Relaxed structures from a DFT study of atomic Cl adsorbed on Si-terminated tetragonal MoSi2(112) precovered with 9.7 O per nm²

They can include metastable forms and reference structures, such as a clean host or a free molecule. Learned potentials proposed many of the starting structures, and made any amorphous part.

A slab (Mo24O12Si60), relaxed in rev-vdW-DF2 with the first 48 atoms held:
96
Lattice="12.8556 0 0 -3.222 9.6417 0 0 0 25" pbc="T T F"
Si 3.178 3.18 6
Si 9.606 3.18 6
Si -0.039 6.394 6
Si 6.389 6.394 6
Si 3.172 9.608 6
Si 9.6 9.608 6
Si 5.609 2.397 6.673
Si 12.036 2.397 6.673
Si 2.392 5.611 6.673
Si 8.82 5.611 6.673
Si -0.825 8.825 6.673
Si 5.603 8.825 6.673
Mo 1.581 1.583 7.321
Mo 8.009 1.583 7.321
Mo 4.793 4.797 7.321
Mo 11.22 4.797 7.321
Mo 1.576 8.011 7.321
Mo 8.004 8.011 7.321
Si 3.982 0.769 7.968
Si 10.41 0.769 7.968
Si 0.765 3.983 7.968
Si 7.193 3.983 7.968
Si 3.977 7.197 7.968
Si 10.404 7.197 7.968
Si 3.196 3.199 8.641
Si 9.624 3.199 8.641
Si -0.02 6.413 8.641
Si 6.407 6.413 8.641
Si 3.191 9.627 8.641
Si 9.619 9.627 8.641
Mo 5.597 2.385 9.289
Mo 12.024 2.385 9.289
Mo 2.38 5.599 9.289
Mo 8.808 5.599 9.289
Mo -0.836 8.813 9.289
Mo 5.591 8.813 9.289
Si 1.57 1.571 9.937
Si 7.997 1.571 9.937
Si 4.781 4.785 9.937
Si 11.209 4.785 9.937
Si 1.564 7.999 9.937
Si 7.992 7.999 9.937
Si 4 0.787 10.609
Si 10.428 0.787 10.609
Si 0.784 4.001 10.609
Si 7.212 4.001 10.609
Si 3.995 7.215 10.609
Si 10.423 7.215 10.609
Mo -0.036 6.405 11.171
Mo 6.388 6.425 11.204
Mo 3.197 3.214 11.323
Mo 9.618 3.179 11.263
Mo 3.209 9.631 11.292
Mo 9.608 9.604 11.264
Si 2.304 5.658 11.916
Si 8.749 5.667 11.877
Si 12.028 2.313 12.029
Si 5.584 2.361 11.993
Si -0.829 8.748 12.013
Si 5.612 8.779 11.952
Si -1.55 4.821 12.452
Si 4.8 4.935 12.536
Si 1.609 8.089 12.517
Si 1.574 1.635 12.608
Si 8.028 1.625 12.618
Si 8.084 8.093 12.618
Mo 0.705 4.031 13.132
Mo 7.138 4.09 13.073
Mo 3.99 0.74 13.224
Mo -2.35 7.048 13.195
Mo 3.937 7.228 13.203
Mo 10.399 0.758 13.316
Si 9.367 3.539 13.708
Si 3.027 3.188 13.804
Si 6.179 0.433 14.304
Si 2.143 5.963 14.43
Si 8.658 5.966 14.438
Si 5.681 8.738 14.451
Si -0.555 5.841 14.638
O 10.377 2.723 14.74
O 4.201 2.569 14.799
O 2.266 4.301 14.846
Si -1.501 8.68 14.756
O 3.982 8.842 14.817
Si 6.413 5.571 14.914
O 5.607 7.054 14.895
O -0.184 9.559 14.943
Si 5.83 3.106 14.961
Si -0.858 3.346 15.037
Si 12.177 0.635 15.104
O 0.849 6.572 15.275
O 6.464 1.637 15.447
O -2.736 9.298 15.694
O -1.088 4.764 15.865
O -0.412 2.025 15.954
O 5.797 4.451 16.016

A slab (Mo24O12Si60), relaxed in rev-vdW-DF2 with the first 48 atoms held:
96
Lattice="12.8556 0 0 -3.222 9.6417 0 0 0 25" pbc="T T F"
Si 3.178 3.18 6
Si 9.606 3.18 6
Si -0.039 6.394 6
Si 6.389 6.394 6
Si 3.172 9.608 6
Si 9.6 9.608 6
Si 5.609 2.397 6.673
Si 12.036 2.397 6.673
Si 2.392 5.611 6.673
Si 8.82 5.611 6.673
Si -0.825 8.825 6.673
Si 5.603 8.825 6.673
Mo 1.581 1.583 7.321
Mo 8.009 1.583 7.321
Mo 4.793 4.797 7.321
Mo 11.22 4.797 7.321
Mo 1.576 8.011 7.321
Mo 8.004 8.011 7.321
Si 3.982 0.769 7.968
Si 10.41 0.769 7.968
Si 0.765 3.983 7.968
Si 7.193 3.983 7.968
Si 3.977 7.197 7.968
Si 10.404 7.197 7.968
Si 3.196 3.199 8.641
Si 9.624 3.199 8.641
Si -0.02 6.413 8.641
Si 6.407 6.413 8.641
Si 3.191 9.627 8.641
Si 9.619 9.627 8.641
Mo 5.597 2.385 9.289
Mo 12.024 2.385 9.289
Mo 2.38 5.599 9.289
Mo 8.808 5.599 9.289
Mo -0.836 8.813 9.289
Mo 5.591 8.813 9.289
Si 1.57 1.571 9.937
Si 7.997 1.571 9.937
Si 4.781 4.785 9.937
Si 11.209 4.785 9.937
Si 1.564 7.999 9.937
Si 7.992 7.999 9.937
Si 4 0.787 10.609
Si 10.428 0.787 10.609
Si 0.784 4.001 10.609
Si 7.212 4.001 10.609
Si 3.995 7.215 10.609
Si 10.423 7.215 10.609
Mo 9.629 3.165 11.221
Mo -0.038 6.409 11.218
Mo 6.384 6.41 11.198
Mo 3.191 9.623 11.237
Mo 3.192 3.222 11.297
Mo 9.618 9.617 11.324
Si 12.003 2.373 11.878
Si 2.352 5.624 11.929
Si 8.785 5.56 11.936
Si 5.551 8.81 11.93
Si 5.595 2.395 11.989
Si -0.812 8.764 12.03
Si 1.641 1.646 12.544
Si 8.041 1.67 12.525
Si -1.583 4.826 12.509
Si 4.847 4.9 12.54
Si 8.021 7.981 12.476
Si 1.61 8.11 12.524
Mo 0.768 3.97 13.146
Mo 7.191 4.057 13.129
Mo 4.006 0.795 13.181
Mo 10.383 7.148 13.169
Mo 3.924 7.276 13.184
Mo 10.448 0.729 13.299
Si 9.43 9.261 14.115
Si 2.899 3.483 14.192
Si -0.658 2.431 14.419
Si 5.719 8.695 14.437
Si 6.035 0.417 14.49
Si 8.872 5.704 14.507
Si 2.264 5.917 14.466
Si 9.781 2.61 14.69
Si -0.695 6.735 14.705
Si -0.812 9.288 14.681
O 4.135 2.508 14.752
O 8.817 3.954 14.77
O 0.598 5.665 14.825
O 4.017 8.925 14.765
O 5.528 7.026 14.863
Si 5.767 3.103 14.972
Si 6.421 5.584 15.046
O 0.934 0.284 15.23
O 3.036 4.724 15.334
O 6.402 1.654 15.553
O 11.127 3.065 15.586
O 7.834 6.184 15.729
O -0.289 8.008 15.684
O 5.745 4.405 16.041

A slab (Mo24O12Si60), relaxed in rev-vdW-DF2 with the first 48 atoms held:
96
Lattice="12.8556 0 0 -3.222 9.6417 0 0 0 25" pbc="T T F"
Si 3.178 3.18 6
Si 9.606 3.18 6
Si -0.039 6.394 6
Si 6.389 6.394 6
Si 3.172 9.608 6
Si 9.6 9.608 6
Si 5.609 2.397 6.673
Si 12.036 2.397 6.673
Si 2.392 5.611 6.673
Si 8.82 5.611 6.673
Si -0.825 8.825 6.673
Si 5.603 8.825 6.673
Mo 1.581 1.583 7.321
Mo 8.009 1.583 7.321
Mo 4.793 4.797 7.321
Mo 11.22 4.797 7.321
Mo 1.576 8.011 7.321
Mo 8.004 8.011 7.321
Si 3.982 0.769 7.968
Si 10.41 0.769 7.968
Si 0.765 3.983 7.968
Si 7.193 3.983 7.968
Si 3.977 7.197 7.968
Si 10.404 7.197 7.968
Si 3.196 3.199 8.641
Si 9.624 3.199 8.641
Si -0.02 6.413 8.641
Si 6.407 6.413 8.641
Si 3.191 9.627 8.641
Si 9.619 9.627 8.641
Mo 5.597 2.385 9.289
Mo 12.024 2.385 9.289
Mo 2.38 5.599 9.289
Mo 8.808 5.599 9.289
Mo -0.836 8.813 9.289
Mo 5.591 8.813 9.289
Si 1.57 1.571 9.937
Si 7.997 1.571 9.937
Si 4.781 4.785 9.937
Si 11.209 4.785 9.937
Si 1.564 7.999 9.937
Si 7.992 7.999 9.937
Si 4 0.787 10.609
Si 10.428 0.787 10.609
Si 0.784 4.001 10.609
Si 7.212 4.001 10.609
Si 3.995 7.215 10.609
Si 10.423 7.215 10.609
Mo -0.021 6.403 11.174
Mo 6.382 6.425 11.202
Mo 9.597 9.602 11.237
Mo 3.212 3.207 11.292
Mo 9.619 3.177 11.273
Mo 3.191 9.635 11.26
Si 2.319 5.638 11.924
Si 8.757 5.674 11.858
Si 5.587 2.35 12.028
Si 12.057 2.297 12.04
Si -0.857 8.758 11.978
Si 5.605 8.779 11.966
Si -1.518 4.791 12.467
Si 1.625 8.076 12.498
Si 1.613 1.649 12.584
Si 8.006 1.618 12.575
Si 4.789 4.941 12.559
Si 8.112 8.099 12.633
Mo 0.761 3.995 13.136
Mo 7.181 4.151 13.123
Mo 3.918 0.717 13.222
Mo -2.336 7.038 13.159
Mo 3.925 7.248 13.209
Mo 10.403 0.764 13.322
Si 9.306 3.341 13.73
Si 3.423 3.188 13.87
Si 2.166 5.872 14.426
Si 8.767 5.935 14.394
Si 5.977 0.505 14.531
Si 5.62 8.798 14.463
Si -0.515 5.838 14.629
O 10.416 2.707 14.766
O 2.351 4.186 14.802
Si -1.61 8.633 14.769
O 3.925 8.98 14.846
Si 5.724 3.263 14.924
O 5.529 7.117 14.881
O -0.276 9.517 14.881
Si -0.814 3.344 15.046
Si 6.407 5.672 15.074
Si 12.149 0.628 15.158
O 0.9 6.526 15.296
O 6.203 1.785 15.584
O 7.833 6.23 15.762
O -2.783 9.275 15.76
O -1.074 4.767 15.852
O -0.394 2.025 15.979
O 5.597 4.554 16.028

A slab (Mo24O12Si60), relaxed in rev-vdW-DF2 with the first 48 atoms held:
96
Lattice="12.8556 0 0 -3.222 9.6417 0 0 0 25" pbc="T T F"
Si 3.178 3.18 6
Si 9.606 3.18 6
Si -0.039 6.394 6
Si 6.389 6.394 6
Si 3.172 9.608 6
Si 9.6 9.608 6
Si 5.609 2.397 6.673
Si 12.036 2.397 6.673
Si 2.392 5.611 6.673
Si 8.82 5.611 6.673
Si -0.825 8.825 6.673
Si 5.603 8.825 6.673
Mo 1.581 1.583 7.321
Mo 8.009 1.583 7.321
Mo 4.793 4.797 7.321
Mo 11.22 4.797 7.321
Mo 1.576 8.011 7.321
Mo 8.004 8.011 7.321
Si 3.982 0.769 7.968
Si 10.41 0.769 7.968
Si 0.765 3.983 7.968
Si 7.193 3.983 7.968
Si 3.977 7.197 7.968
Si 10.404 7.197 7.968
Si 3.196 3.199 8.641
Si 9.624 3.199 8.641
Si -0.02 6.413 8.641
Si 6.407 6.413 8.641
Si 3.191 9.627 8.641
Si 9.619 9.627 8.641
Mo 5.597 2.385 9.289
Mo 12.024 2.385 9.289
Mo 2.38 5.599 9.289
Mo 8.808 5.599 9.289
Mo -0.836 8.813 9.289
Mo 5.591 8.813 9.289
Si 1.57 1.571 9.937
Si 7.997 1.571 9.937
Si 4.781 4.785 9.937
Si 11.209 4.785 9.937
Si 1.564 7.999 9.937
Si 7.992 7.999 9.937
Si 4 0.787 10.609
Si 10.428 0.787 10.609
Si 0.784 4.001 10.609
Si 7.212 4.001 10.609
Si 3.995 7.215 10.609
Si 10.423 7.215 10.609
Mo -0.029 6.384 11.199
Mo 3.204 3.197 11.322
Mo 9.632 3.185 11.274
Mo 6.366 6.427 11.273
Mo 3.194 9.612 11.266
Mo 9.605 9.63 11.264
Si 12.05 2.338 11.877
Si 2.334 5.598 11.914
Si 8.79 5.668 11.934
Si 5.667 2.377 11.979
Si 5.547 8.789 12.014
Si -0.823 8.756 12.06
Si 1.613 8.041 12.494
Si 1.626 1.613 12.562
Si 8.056 1.631 12.601
Si -1.566 4.882 12.564
Si 4.818 4.853 12.588
Si 8.031 8.051 12.551
Mo 4.027 0.763 13.135
Mo 10.409 7.212 13.125
Mo 10.396 0.762 13.249
Mo 0.78 3.968 13.184
Mo 7.283 4.061 13.158
Mo 3.898 7.178 13.237
Si 9.845 3.129 13.764
Si 3.526 3.034 13.957
Si -0.78 2.468 14.382
Si 6.871 6.08 14.439
Si -2.899 9.217 14.403
Si 2.196 5.686 14.466
Si 5.461 8.759 14.528
Si 5.888 0.399 14.567
O 12.025 0.779 14.725
Si 5.742 2.997 14.666
O 2.357 3.969 14.786
O 9.011 4.169 14.776
O 0.515 5.571 14.806
O 5.607 7.107 14.882
O 3.787 8.832 14.863
Si -0.308 9.236 14.895
Si 9.545 5.831 15.003
Si -0.864 6.587 15.013
O 9.591 0.2 15.222
O 1.464 0.177 15.465
O 6.247 1.645 15.594
O 8.052 6.378 15.574
O -0.032 7.852 15.763
O 10.879 5.799 16.035

A slab (ClMo24O12Si60), relaxed in rev-vdW-DF2 with the first 48 atoms held:
97
Lattice="12.8556 0 0 -3.222 9.6417 0 0 0 25" pbc="T T F"
Si 3.178 3.18 6
Si 9.606 3.18 6
Si -0.039 6.394 6
Si 6.389 6.394 6
Si 3.172 9.608 6
Si 9.6 9.608 6
Si 5.609 2.397 6.673
Si 12.036 2.397 6.673
Si 2.392 5.611 6.673
Si 8.82 5.611 6.673
Si -0.825 8.825 6.673
Si 5.603 8.825 6.673
Mo 1.581 1.583 7.321
Mo 8.009 1.583 7.321
Mo 4.793 4.797 7.321
Mo 11.22 4.797 7.321
Mo 1.576 8.011 7.321
Mo 8.004 8.011 7.321
Si 3.982 0.769 7.968
Si 10.41 0.769 7.968
Si 0.765 3.983 7.968
Si 7.193 3.983 7.968
Si 3.977 7.197 7.968
Si 10.404 7.197 7.968
Si 3.196 3.199 8.641
Si 9.624 3.199 8.641
Si -0.02 6.413 8.641
Si 6.407 6.413 8.641
Si 3.191 9.627 8.641
Si 9.619 9.627 8.641
Mo 5.597 2.385 9.289
Mo 12.024 2.385 9.289
Mo 2.38 5.599 9.289
Mo 8.808 5.599 9.289
Mo -0.836 8.813 9.289
Mo 5.591 8.813 9.289
Si 1.57 1.571 9.937
Si 7.997 1.571 9.937
Si 4.781 4.785 9.937
Si 11.209 4.785 9.937
Si 1.564 7.999 9.937
Si 7.992 7.999 9.937
Si 4 0.787 10.609
Si 10.428 0.787 10.609
Si 0.784 4.001 10.609
Si 7.212 4.001 10.609
Si 3.995 7.215 10.609
Si 10.423 7.215 10.609
Mo 3.176 3.21 11.221
Mo -0.026 6.391 11.204
Mo 6.374 6.417 11.184
Mo 3.189 9.618 11.236
Mo 9.644 3.174 11.267
Mo 9.615 9.63 11.271
Si -0.781 2.345 11.882
Si 5.558 2.418 12.026
Si 2.367 5.574 11.988
Si 8.755 5.637 11.982
Si -0.798 8.762 12.037
Si 5.57 8.78 11.951
Si 7.996 1.611 12.546
Si 1.667 1.653 12.538
Si 4.847 4.914 12.518
Si 8.03 7.993 12.473
Si 1.613 8.104 12.53
Si -1.59 4.885 12.576
Mo 7.194 4.036 13.116
Mo 10.394 7.213 13.102
Mo 10.487 0.737 13.244
Mo 4.003 0.788 13.18
Mo 0.737 3.964 13.22
Mo 3.919 7.268 13.217
Si 9.604 2.986 13.734
Si 9.438 9.277 14.082
Si -0.807 2.417 14.505
Si 5.725 8.761 14.486
Si 5.979 0.44 14.587
Si 2.147 5.954 14.564
Si -0.86 9.116 14.627
Si 2.636 3.467 14.656
O 8.957 4.138 14.744
O 4.061 2.629 14.779
O 0.48 5.69 14.834
O 4.001 8.963 14.785
O 5.613 7.082 14.865
Si 5.739 3.173 14.989
Si 6.565 5.656 15.01
Si 9.415 5.829 15.007
O 0.95 0.303 15.147
Si -0.989 6.585 15.055
O 6.309 1.708 15.612
O 2.857 4.816 15.599
O 7.962 6.228 15.73
O -0.414 7.977 15.786
O 5.796 4.511 16.002
O 10.765 5.753 16.018
Cl 11.902 2.531 16.571

A slab (ClMo24O12Si60), relaxed in rev-vdW-DF2 with the first 48 atoms held:
97
Lattice="12.8556 0 0 -3.222 9.6417 0 0 0 25" pbc="T T F"
Si 3.178 3.18 6
Si 9.606 3.18 6
Si -0.039 6.394 6
Si 6.389 6.394 6
Si 3.172 9.608 6
Si 9.6 9.608 6
Si 5.609 2.397 6.673
Si 12.036 2.397 6.673
Si 2.392 5.611 6.673
Si 8.82 5.611 6.673
Si -0.825 8.825 6.673
Si 5.603 8.825 6.673
Mo 1.581 1.583 7.321
Mo 8.009 1.583 7.321
Mo 4.793 4.797 7.321
Mo 11.22 4.797 7.321
Mo 1.576 8.011 7.321
Mo 8.004 8.011 7.321
Si 3.982 0.769 7.968
Si 10.41 0.769 7.968
Si 0.765 3.983 7.968
Si 7.193 3.983 7.968
Si 3.977 7.197 7.968
Si 10.404 7.197 7.968
Si 3.196 3.199 8.641
Si 9.624 3.199 8.641
Si -0.02 6.413 8.641
Si 6.407 6.413 8.641
Si 3.191 9.627 8.641
Si 9.619 9.627 8.641
Mo 5.597 2.385 9.289
Mo 12.024 2.385 9.289
Mo 2.38 5.599 9.289
Mo 8.808 5.599 9.289
Mo -0.836 8.813 9.289
Mo 5.591 8.813 9.289
Si 1.57 1.571 9.937
Si 7.997 1.571 9.937
Si 4.781 4.785 9.937
Si 11.209 4.785 9.937
Si 1.564 7.999 9.937
Si 7.992 7.999 9.937
Si 4 0.787 10.609
Si 10.428 0.787 10.609
Si 0.784 4.001 10.609
Si 7.212 4.001 10.609
Si 3.995 7.215 10.609
Si 10.423 7.215 10.609
Mo -0.037 6.418 11.245
Mo 6.378 6.409 11.191
Mo 3.189 3.209 11.259
Mo 9.631 3.177 11.317
Mo 3.186 9.62 11.264
Mo 9.635 9.606 11.281
Si 5.636 2.413 11.916
Si 8.749 5.623 11.944
Si 2.334 5.652 11.893
Si 5.558 8.791 11.92
Si 12.025 2.338 11.957
Si -0.818 8.788 12.063
Si -1.591 4.815 12.508
Si 8.051 8.037 12.524
Si 1.655 1.604 12.571
Si 8.029 1.618 12.601
Si 4.862 4.908 12.555
Si 1.622 8.097 12.559
Mo 7.187 4.072 13.122
Mo 10.395 0.707 13.195
Mo 4.076 0.863 13.175
Mo 0.808 3.967 13.153
Mo 10.385 7.142 13.214
Mo 3.926 7.215 13.214
Si 3.105 3.468 13.715
Si 9.835 2.864 14.181
Si 6.239 0.576 14.297
Si 5.674 8.719 14.444
Si -0.52 2.409 14.534
Si 8.86 5.727 14.523
Si -2.865 9.136 14.522
Si -0.539 6.711 14.553
O 0.639 5.53 14.703
Si 2.374 5.753 14.66
O 12.06 0.717 14.775
O 4.133 2.646 14.75
O 8.759 4.006 14.769
O 3.975 8.913 14.782
O 5.5 7.039 14.851
Si 5.781 3.149 14.986
Si 6.411 5.618 15.034
Si -0.203 9.347 14.957
O 11.071 3.152 15.313
O 6.401 1.699 15.547
O 1.523 0.096 15.57
O 0.147 7.844 15.57
O 7.811 6.232 15.723
O 5.712 4.462 16.035
Cl 2.775 5.483 16.683

A slab (Mo24O12Si60), relaxed in rev-vdW-DF2 with the first 48 atoms held:
96
Lattice="12.8556 0 0 -3.222 9.6417 0 0 0 25" pbc="T T F"
Si 3.178 3.18 6
Si 9.606 3.18 6
Si -0.039 6.394 6
Si 6.389 6.394 6
Si 3.172 9.608 6
Si 9.6 9.608 6
Si 5.609 2.397 6.673
Si 12.036 2.397 6.673
Si 2.392 5.611 6.673
Si 8.82 5.611 6.673
Si -0.825 8.825 6.673
Si 5.603 8.825 6.673
Mo 1.581 1.583 7.321
Mo 8.009 1.583 7.321
Mo 4.793 4.797 7.321
Mo 11.22 4.797 7.321
Mo 1.576 8.011 7.321
Mo 8.004 8.011 7.321
Si 3.982 0.769 7.968
Si 10.41 0.769 7.968
Si 0.765 3.983 7.968
Si 7.193 3.983 7.968
Si 3.977 7.197 7.968
Si 10.404 7.197 7.968
Si 3.196 3.199 8.641
Si 9.624 3.199 8.641
Si -0.02 6.413 8.641
Si 6.407 6.413 8.641
Si 3.191 9.627 8.641
Si 9.619 9.627 8.641
Mo 5.597 2.385 9.289
Mo 12.024 2.385 9.289
Mo 2.38 5.599 9.289
Mo 8.808 5.599 9.289
Mo -0.836 8.813 9.289
Mo 5.591 8.813 9.289
Si 1.57 1.571 9.937
Si 7.997 1.571 9.937
Si 4.781 4.785 9.937
Si 11.209 4.785 9.937
Si 1.564 7.999 9.937
Si 7.992 7.999 9.937
Si 4 0.787 10.609
Si 10.428 0.787 10.609
Si 0.784 4.001 10.609
Si 7.212 4.001 10.609
Si 3.995 7.215 10.609
Si 10.423 7.215 10.609
Mo 3.169 3.212 11.238
Mo -0.025 6.386 11.206
Mo 6.372 6.417 11.189
Mo 3.19 9.615 11.247
Mo 9.643 3.167 11.273
Mo 9.612 9.63 11.286
Si -0.779 2.357 11.824
Si 5.565 8.773 11.939
Si 5.549 2.417 12.023
Si 2.362 5.579 11.965
Si 8.751 5.63 11.987
Si -0.794 8.755 12.039
Si 1.674 1.639 12.546
Si 7.972 1.599 12.542
Si 4.845 4.904 12.519
Si 8.032 7.983 12.478
Si 1.609 8.101 12.533
Si -1.595 4.887 12.567
Mo 7.195 4.03 13.117
Mo 10.4 7.203 13.106
Mo 4.002 0.784 13.19
Mo 0.741 3.968 13.242
Mo 3.912 7.258 13.222
Mo 10.488 0.732 13.283
Si 9.541 2.965 13.733
Si 9.466 9.254 14.075
Si 12.058 2.356 14.261
Si 5.709 8.727 14.464
Si 5.992 0.43 14.573
Si 2.693 3.487 14.607
Si 2.164 5.962 14.57
Si -0.848 9.119 14.648
O 4.086 2.616 14.793
O 8.969 4.13 14.764
O 0.499 5.694 14.832
O 3.999 8.938 14.797
O 5.614 7.062 14.878
Si 5.765 3.159 14.995
Si 6.578 5.643 15.015
Si 9.429 5.82 15.009
Si -0.979 6.581 15.052
O 0.942 0.281 15.174
O 6.332 1.688 15.609
O 2.89 4.817 15.584
O 7.975 6.224 15.731
O -0.408 7.967 15.797
O 5.825 4.492 16.015
O 10.787 5.728 16.016
